Relaxed crystal structures

Nb2MoB (Cmcm), relaxed in r2SCAN:
{"group": "Cmcm", "cell": {"a": 3.266, "b": 21.65, "c": 3.189}, "sites": [["Nb", "4c", 0, 0.0604, 0.25], ["Mo", "4c", 0, 0.3624, 0.25], ["Nb", "4c", 0, 0.2097, 0.25], ["B", "4c", 0, 0.4769, 0.25]]}

Nb2TcBe (Fm-3m), relaxed in r2SCAN:
{"group": "Fm-3m", "cell": {"a": 6.23}, "sites": [["Nb", "8c", 0.25, 0.25, 0.25], ["Be", "4a", 0, 0, 0], ["Tc", "4b", 0.5, 0.5, 0.5]]}

Nb3AuB4 (P-6m2), relaxed in r2SCAN:
{"group": "P-6m2", "cell": {"a": 3.119, "c": 10.95}, "sites": [["Nb", "1a", 0, 0, 0], ["Nb", "2g", 0, 0, 0.293], ["B", "2h", "1/3", "2/3", 0.152], ["B", "2i", "2/3", "1/3", 0.1522], ["Au", "1d", "1/3", "2/3", 0.5]]}

Nb3AuB4 (Pmmm), relaxed in r2SCAN:
{"group": "Pmmm", "cell": {"a": 3.275, "b": 3.082, "c": 9.028}, "sites": [["Nb", "1a", 0, 0, 0], ["Nb", "2r", 0, 0.5, 0.2938], ["B", "2t", 0.5, 0.5, 0.1044], ["B", "2s", 0.5, 0, 0.2012], ["Au", "1d", 0.5, 0, 0.5]]}

Nb3CuB4 (Pmmm), relaxed in r2SCAN:
{"group": "Pmmm", "cell": {"a": 3.317, "b": 3.1, "c": 8.265}, "sites": [["Nb", "1a", 0, 0, 0], ["Nb", "2r", 0, 0.5, 0.3159], ["B", "2t", 0.5, 0.5, 0.1113], ["B", "2s", 0.5, 0, 0.2229], ["Cu", "1d", 0.5, 0, 0.5]]}

Nb4BAs3 (R3m), relaxed in r2SCAN:
{"group": "R3m", "cell": {"a": 3.407, "c": 38.782}, "sites": [["Nb", "3a", 0, 0, 0.0326], ["Nb", "3a", 0, 0, 0.1234], ["Nb", "3a", 0, 0, 0.2134], ["Nb", "3a", 0, 0, 0.3045], ["As", "3a", 0, 0, 0.4127], ["As", "3a", 0, 0, 0.5014], ["As", "3a", 0, 0, 0.9243], ["B", "3a", 0, 0, 0.6685]]}

Nb4BAs3 (P-6m2), relaxed in r2SCAN:
{"group": "P-6m2", "cell": {"a": 3.414, "c": 13.191}, "sites": [["Nb", "2g", 0, 0, 0.102], ["Nb", "2g", 0, 0, 0.3684], ["B", "1c", "1/3", "2/3", 0], ["As", "2i", "2/3", "1/3", 0.2391], ["As", "1f", "2/3", "1/3", 0.5]]}

Nb3TcB2As2 (P3m1), relaxed in r2SCAN:
{"group": "P3m1", "cell": {"a": 3.394, "c": 11.615}, "sites": [["B", "1a", 0, 0, 0], ["Tc", "1b", "1/3", "2/3", 0.0809], ["As", "1c", "2/3", "1/3", 0.2265], ["Nb", "1b", "1/3", "2/3", 0.3782], ["B", "1a", 0, 0, 0.4825], ["Nb", "1c", "2/3", "1/3", 0.5853], ["As", "1b", "1/3", "2/3", 0.74], ["Nb", "1c", "2/3", "1/3", 0.8934]]}

Nb2SiAs (P63/mmc), relaxed in r2SCAN:
{"group": "P6_3/mmc", "cell": {"a": 3.666, "c": 12.031}, "sites": [["Nb", "4f", "1/3", "2/3", 0.1111], ["Si", "2a", 0, 0, 0], ["As", "2d", "1/3", "2/3", 0.75]]}

Nb2MoAl (P42/mmc), relaxed in r2SCAN:
{"group": "P4_2/mmc", "cell": {"a": 5.084, "c": 5.14}, "sites": [["Nb", "4k", 0.2435, 0.5, 0.5], ["Mo", "2e", 0, 0, 0.25], ["Al", "2c", 0, 0.5, 0]]}
